Relaxed structures from a DFT study of B at the Σ7 (21-30)[0001] symmetric tilt grain boundary in hcp Ru

They can include metastable forms and reference structures, such as a clean host or a free molecule. Learned potentials proposed many of the starting structures, and made any amorphous part.

A slab (BRu108, net moment 3.9 μB), relaxed in r2SCAN with the first 16 atoms held:
109
Lattice="4.2623 7.1544 0 -4.2623 7.1544 0 0 0 36.46" pbc="T T F"
Ru 1.067 2.347 16.278
Ru 1.067 9.502 16.278
Ru -1.064 6.462 17.182
Ru 3.198 6.462 17.182
Ru 1.067 4.999 17.436
Ru 1.067 12.153 17.436
Ru -1.064 8.826 17.639
Ru 3.198 8.826 17.639
Ru 1.067 2.718 18.807
Ru -1.064 4.32 18.838
Ru 1.067 9.873 18.807
Ru -1.064 11.473 18.838
Ru -3.195 7.293 19.244
Ru 1.067 7.293 19.244
Ru -1.064 8.841 20.022
Ru 3.198 8.842 20.022
Ru -1.063 4.443 6.503
Ru -1.063 11.597 6.503
Ru 1.068 2.883 6.757
Ru 1.068 10.037 6.757
Ru -1.063 6.93 7.322
Ru 3.199 6.93 7.322
Ru -3.195 5.443 7.581
Ru 1.068 5.443 7.581
Ru -1.063 2.341 8.142
Ru -1.063 9.496 8.142
Ru -3.195 8.004 8.432
Ru 1.068 8.004 8.432
Ru -1.063 4.934 9.027
Ru -1.063 12.088 9.027
Ru 1.068 3.41 9.303
Ru 1.068 10.565 9.303
Ru -1.063 7.469 9.898
Ru 3.199 7.469 9.899
Ru -3.195 5.951 10.221
Ru 1.068 5.951 10.221
Ru -1.064 2.876 10.799
Ru -1.064 10.03 10.799
Ru -3.195 8.494 11.066
Ru 1.068 8.494 11.066
Ru -1.064 5.438 11.723
Ru 3.199 5.438 11.723
Ru 1.068 3.908 11.99
Ru 1.067 11.062 11.99
Ru -1.064 7.979 12.538
Ru 3.199 7.979 12.537
Ru -3.195 6.455 12.91
Ru 1.067 6.455 12.91
Ru -1.064 3.387 13.449
Ru -1.064 10.541 13.449
Ru 1.067 1.853 13.683
Ru 1.067 9.008 13.683
Ru -1.064 5.928 14.391
Ru 3.198 5.928 14.391
Ru 1.067 4.403 14.683
Ru 1.067 11.558 14.683
Ru -1.064 8.488 15.116
Ru 3.198 8.488 15.116
Ru -3.195 6.971 15.552
Ru 1.067 6.971 15.552
Ru -1.064 3.915 16.167
Ru -1.064 11.07 16.167
Ru 1.067 4.815 20.319
Ru 1.067 11.97 20.319
Ru -1.064 6.304 20.598
Ru 3.198 6.303 20.596
Ru 1.068 2.238 21.376
Ru 1.066 9.393 21.375
Ru -1.064 3.788 21.549
Ru -1.064 10.94 21.547
Ru -3.194 6.847 22.093
Ru 1.065 6.847 22.093
Ru -1.064 8.364 22.533
Ru 3.198 8.368 22.53
Ru 1.067 4.297 23.028
Ru 1.067 11.451 23.028
Ru -1.064 5.835 23.311
Ru 3.198 5.834 23.303
Ru -3.192 8.887 23.973
Ru 1.064 8.887 23.973
Ru -1.064 3.272 24.232
Ru -1.064 10.423 24.228
Ru -3.196 6.34 24.786
Ru 1.067 6.34 24.786
Ru 3.198 7.871 25.105
Ru -1.064 7.86 25.151
Ru 1.069 3.785 25.707
Ru 1.065 10.939 25.707
Ru -1.064 5.318 25.983
Ru -1.064 12.464 25.969
Ru -3.193 8.401 26.61
Ru 1.064 8.401 26.61
Ru -1.064 2.764 26.931
Ru -1.064 9.927 26.907
Ru -3.164 5.83 27.455
Ru 1.035 5.83 27.455
Ru 3.198 7.353 27.701
Ru -1.064 7.354 27.818
Ru 1.068 3.302 28.36
Ru 1.065 10.457 28.36
Ru -1.064 4.779 28.664
Ru -1.064 11.961 28.661
Ru -3.279 7.781 29.221
Ru 1.15 7.782 29.221
Ru -1.064 9.36 29.433
Ru -1.064 2.182 29.483
B 3.197 6.761 29.719
Ru -3.263 5.476 29.992
Ru 1.134 5.476 29.992

A slab (BRu107, net moment 4.3 μB), relaxed in r2SCAN with the first 16 atoms held:
108
Lattice="4.2623 7.1544 0 -4.2623 7.1544 0 0 0 36.46" pbc="T T F"
Ru 1.067 2.347 16.278
Ru 1.067 9.502 16.278
Ru -1.064 6.462 17.182
Ru 3.198 6.462 17.182
Ru 1.067 4.999 17.436
Ru 1.067 12.153 17.436
Ru -1.064 8.826 17.639
Ru 3.198 8.826 17.639
Ru 1.067 2.718 18.807
Ru -1.064 4.32 18.838
Ru 1.067 9.873 18.807
Ru -1.064 11.473 18.838
Ru -3.195 7.293 19.244
Ru 1.067 7.293 19.244
Ru -1.064 8.841 20.022
Ru 3.198 8.842 20.022
Ru -1.064 4.442 6.503
Ru -1.064 11.597 6.503
Ru 1.067 2.882 6.757
Ru 1.067 10.036 6.757
Ru -1.064 6.93 7.323
Ru 3.198 6.93 7.323
Ru -3.195 5.443 7.581
Ru 1.067 5.443 7.581
Ru -1.064 2.341 8.143
Ru -1.064 9.495 8.143
Ru -3.195 8.003 8.433
Ru 1.067 8.003 8.433
Ru -1.064 4.933 9.028
Ru -1.064 12.088 9.028
Ru 1.067 3.41 9.304
Ru 1.067 10.564 9.304
Ru -1.064 7.469 9.899
Ru 3.198 7.469 9.899
Ru -3.195 5.951 10.221
Ru 1.067 5.951 10.221
Ru -1.064 2.875 10.799
Ru -1.064 10.03 10.799
Ru -3.195 8.494 11.066
Ru 1.067 8.493 11.066
Ru -1.064 5.438 11.723
Ru 3.198 5.438 11.723
Ru 1.067 3.908 11.99
Ru 1.067 11.062 11.99
Ru -1.064 7.978 12.538
Ru 3.198 7.978 12.538
Ru -3.195 6.454 12.911
Ru 1.067 6.454 12.911
Ru -1.064 3.386 13.449
Ru -1.064 10.54 13.449
Ru 1.067 1.853 13.683
Ru 1.067 9.008 13.683
Ru -1.064 5.928 14.39
Ru 3.198 5.928 14.39
Ru 1.067 4.403 14.683
Ru 1.067 11.557 14.683
Ru -1.064 8.488 15.117
Ru 3.198 8.488 15.117
Ru -3.195 6.971 15.552
Ru 1.067 6.971 15.552
Ru -1.064 3.916 16.168
Ru -1.064 11.07 16.167
Ru 1.067 4.816 20.317
Ru 1.067 11.97 20.314
Ru -1.063 6.302 20.593
Ru 3.197 6.302 20.593
Ru 1.067 2.237 21.38
Ru 1.067 9.39 21.376
Ru -1.065 3.787 21.544
Ru -1.064 10.941 21.544
Ru -3.195 6.846 22.085
Ru 1.067 6.847 22.097
Ru -1.063 8.36 22.533
Ru 3.197 8.36 22.533
Ru 1.067 4.301 23.019
Ru 1.067 11.45 23.023
Ru -1.065 5.836 23.302
Ru 3.199 5.836 23.302
Ru -3.195 8.885 23.968
Ru 1.067 8.872 23.977
Ru -1.067 3.268 24.223
Ru -1.061 10.422 24.223
Ru -3.195 6.341 24.779
Ru 1.067 6.342 24.777
Ru -1.063 7.863 25.162
Ru 3.197 7.863 25.162
Ru 1.067 3.789 25.689
Ru 1.067 10.932 25.701
Ru -1.059 5.307 25.958
Ru -1.069 12.461 25.958
Ru -3.195 8.422 26.6
Ru 1.067 8.408 26.656
Ru -1.073 2.796 26.9
Ru -1.055 9.95 26.9
Ru -3.195 5.772 27.342
Ru 1.067 5.888 27.445
Ru -1.145 7.335 27.861
Ru 3.279 7.335 27.861
Ru 1.067 3.326 28.326
Ru 1.067 10.428 28.39
Ru -1.059 4.83 28.621
Ru -1.069 11.984 28.621
B -3.195 8.422 28.854
Ru 1.067 7.753 29.215
Ru -1.044 2.22 29.426
Ru -1.083 9.374 29.426
Ru -3.195 6.556 29.599
Ru 1.066 5.487 29.954

A slab (BRu107, net moment 6.5 μB), relaxed in r2SCAN with the first 16 atoms held:
108
Lattice="4.2623 7.1544 0 -4.2623 7.1544 0 0 0 36.46" pbc="T T F"
Ru 1.067 2.347 16.278
Ru 1.067 9.502 16.278
Ru -1.064 6.462 17.182
Ru 3.198 6.462 17.182
Ru 1.067 4.999 17.436
Ru 1.067 12.153 17.436
Ru -1.064 8.826 17.639
Ru 3.198 8.826 17.639
Ru 1.067 2.718 18.807
Ru -1.064 4.32 18.838
Ru 1.067 9.873 18.807
Ru -1.064 11.473 18.838
Ru -3.195 7.293 19.244
Ru 1.067 7.293 19.244
Ru -1.064 8.841 20.022
Ru 3.198 8.842 20.022
Ru -1.064 4.442 6.503
Ru -1.064 11.597 6.503
Ru 1.067 2.882 6.757
Ru 1.067 10.037 6.757
Ru -1.064 6.93 7.323
Ru 3.198 6.93 7.323
Ru -3.195 5.443 7.581
Ru 1.067 5.443 7.581
Ru -1.064 2.341 8.143
Ru -1.064 9.495 8.143
Ru -3.195 8.003 8.433
Ru 1.067 8.003 8.432
Ru -1.064 4.934 9.028
Ru -1.064 12.088 9.028
Ru 1.067 3.41 9.304
Ru 1.067 10.565 9.304
Ru -1.064 7.469 9.899
Ru 3.198 7.469 9.899
Ru -3.195 5.951 10.221
Ru 1.067 5.951 10.221
Ru -1.064 2.875 10.799
Ru -1.064 10.03 10.799
Ru -3.195 8.494 11.066
Ru 1.067 8.494 11.066
Ru -1.064 5.438 11.723
Ru 3.198 5.438 11.723
Ru 1.067 3.908 11.99
Ru 1.067 11.062 11.99
Ru -1.064 7.978 12.538
Ru 3.198 7.978 12.538
Ru -3.195 6.455 12.91
Ru 1.067 6.455 12.911
Ru -1.064 3.386 13.449
Ru -1.064 10.541 13.449
Ru 1.067 1.853 13.683
Ru 1.067 9.008 13.683
Ru -1.064 5.928 14.39
Ru 3.198 5.928 14.39
Ru 1.067 4.403 14.683
Ru 1.067 11.557 14.683
Ru -1.064 8.488 15.116
Ru 3.198 8.488 15.116
Ru -3.195 6.971 15.552
Ru 1.067 6.971 15.552
Ru -1.064 3.916 16.168
Ru -1.064 11.07 16.167
Ru 1.067 4.816 20.316
Ru 1.067 11.969 20.317
Ru -1.064 6.303 20.595
Ru 3.198 6.303 20.595
Ru 1.067 2.235 21.374
Ru 1.067 9.392 21.377
Ru -1.064 3.786 21.549
Ru -1.065 10.94 21.549
Ru -3.195 6.848 22.093
Ru 1.067 6.842 22.09
Ru -1.063 8.362 22.53
Ru 3.196 8.362 22.53
Ru 1.067 4.293 23.032
Ru 1.067 11.448 23.031
Ru -1.067 5.834 23.301
Ru 3.201 5.834 23.301
Ru -3.195 8.876 23.972
Ru 1.067 8.886 23.983
Ru -1.064 3.264 24.233
Ru -1.064 10.419 24.233
Ru -3.196 6.346 24.783
Ru 1.067 6.339 24.752
Ru -1.065 7.869 25.152
Ru 3.199 7.87 25.152
Ru 1.067 3.773 25.706
Ru 1.067 10.933 25.701
Ru -1.07 5.307 25.956
Ru -1.059 12.461 25.956
Ru -3.195 8.409 26.62
Ru 1.067 8.404 26.659
Ru -1.056 2.795 26.933
Ru -1.073 9.949 26.933
Ru 1.067 5.856 27.314
Ru -3.195 5.835 27.45
Ru -1.064 7.351 27.766
Ru 3.199 7.35 27.767
Ru 1.067 10.466 28.364
Ru 1.066 3.286 28.453
Ru -1.029 4.852 28.686
Ru -1.1 12.004 28.684
Ru 1.067 7.518 29.247
Ru -3.193 7.745 29.194
B 1.067 5.324 29.334
Ru -1.137 2.18 29.425
Ru -0.992 9.335 29.425
Ru -3.199 5.494 29.951

A slab (BRu108, net moment 6.1 μB), relaxed in r2SCAN with the first 16 atoms held:
109
Lattice="4.2623 7.1544 0 -4.2623 7.1544 0 0 0 36.46" pbc="T T F"
Ru 1.067 2.347 16.278
Ru 1.067 9.502 16.278
Ru -1.064 6.462 17.182
Ru 3.198 6.462 17.182
Ru 1.067 4.999 17.436
Ru 1.067 12.153 17.436
Ru -1.064 8.826 17.639
Ru 3.198 8.826 17.639
Ru 1.067 2.718 18.807
Ru -1.064 4.32 18.838
Ru 1.067 9.873 18.807
Ru -1.064 11.473 18.838
Ru -3.195 7.293 19.244
Ru 1.067 7.293 19.244
Ru -1.064 8.841 20.022
Ru 3.198 8.842 20.022
Ru -0.934 4.375 6.505
Ru -1.195 11.529 6.505
B -3.195 7.464 6.558
Ru 1.067 2.554 6.66
Ru 1.067 10.039 6.758
Ru -1.148 6.984 7.268
Ru 3.282 6.984 7.268
Ru -3.195 5.391 7.453
Ru 1.067 5.51 7.579
Ru -1.063 2.353 8.157
Ru -1.065 9.507 8.157
Ru 1.067 7.997 8.413
Ru -3.195 8.018 8.575
Ru -1.071 4.948 8.993
Ru -1.057 12.102 8.993
Ru 1.067 3.416 9.278
Ru 1.067 10.552 9.301
Ru -1.058 7.46 9.907
Ru 3.192 7.46 9.907
Ru -3.195 5.934 10.215
Ru 1.067 5.939 10.204
Ru -1.066 2.88 10.789
Ru -1.062 10.035 10.789
Ru -3.195 8.492 11.107
Ru 1.067 8.496 11.06
Ru -1.062 5.436 11.71
Ru 3.196 5.436 11.71
Ru 1.067 3.909 11.979
Ru 1.067 11.057 11.989
Ru -1.06 7.977 12.543
Ru 3.193 7.977 12.543
Ru -3.195 6.453 12.9
Ru 1.067 6.452 12.905
Ru -1.065 3.386 13.451
Ru -1.063 10.541 13.451
Ru 1.067 1.855 13.69
Ru 1.067 9.007 13.682
Ru -1.065 5.926 14.383
Ru 3.199 5.926 14.383
Ru 1.067 4.401 14.678
Ru 1.067 11.556 14.683
Ru -1.064 8.488 15.117
Ru 3.198 8.488 15.117
Ru 1.067 6.968 15.548
Ru -3.195 6.969 15.55
Ru -1.063 3.915 16.165
Ru -1.065 11.069 16.165
Ru 1.067 4.814 20.316
Ru 1.067 11.969 20.316
Ru -1.064 6.302 20.596
Ru 3.198 6.302 20.596
Ru 1.067 2.236 21.374
Ru 1.067 9.39 21.374
Ru -1.064 3.785 21.547
Ru -1.064 10.939 21.547
Ru -3.195 6.845 22.091
Ru 1.067 6.845 22.091
Ru -1.064 8.362 22.53
Ru 3.198 8.362 22.53
Ru 1.067 4.296 23.026
Ru 1.067 11.45 23.026
Ru -1.064 5.835 23.304
Ru 3.198 5.835 23.304
Ru -3.195 8.877 23.977
Ru 1.067 8.877 23.977
Ru -1.064 3.266 24.227
Ru -1.064 10.42 24.227
Ru -3.195 6.339 24.78
Ru 1.067 6.338 24.779
Ru -1.064 7.86 25.15
Ru 3.198 7.86 25.15
Ru 1.067 3.783 25.695
Ru 1.067 10.938 25.695
Ru -1.064 5.309 25.961
Ru -1.064 12.463 25.961
Ru -3.195 8.409 26.614
Ru 1.067 8.409 26.614
Ru -1.064 2.785 26.908
Ru -1.064 9.939 26.909
Ru -3.196 5.826 27.437
Ru 1.067 5.826 27.437
Ru -1.064 7.34 27.794
Ru 3.198 7.34 27.794
Ru 1.067 3.287 28.35
Ru 1.067 10.441 28.35
Ru -1.064 4.813 28.642
Ru -1.064 11.967 28.643
Ru -3.195 7.731 29.193
Ru 1.067 7.731 29.193
Ru -1.064 2.22 29.443
Ru -1.064 9.374 29.443
Ru -3.195 5.501 29.959
Ru 1.066 5.501 29.959
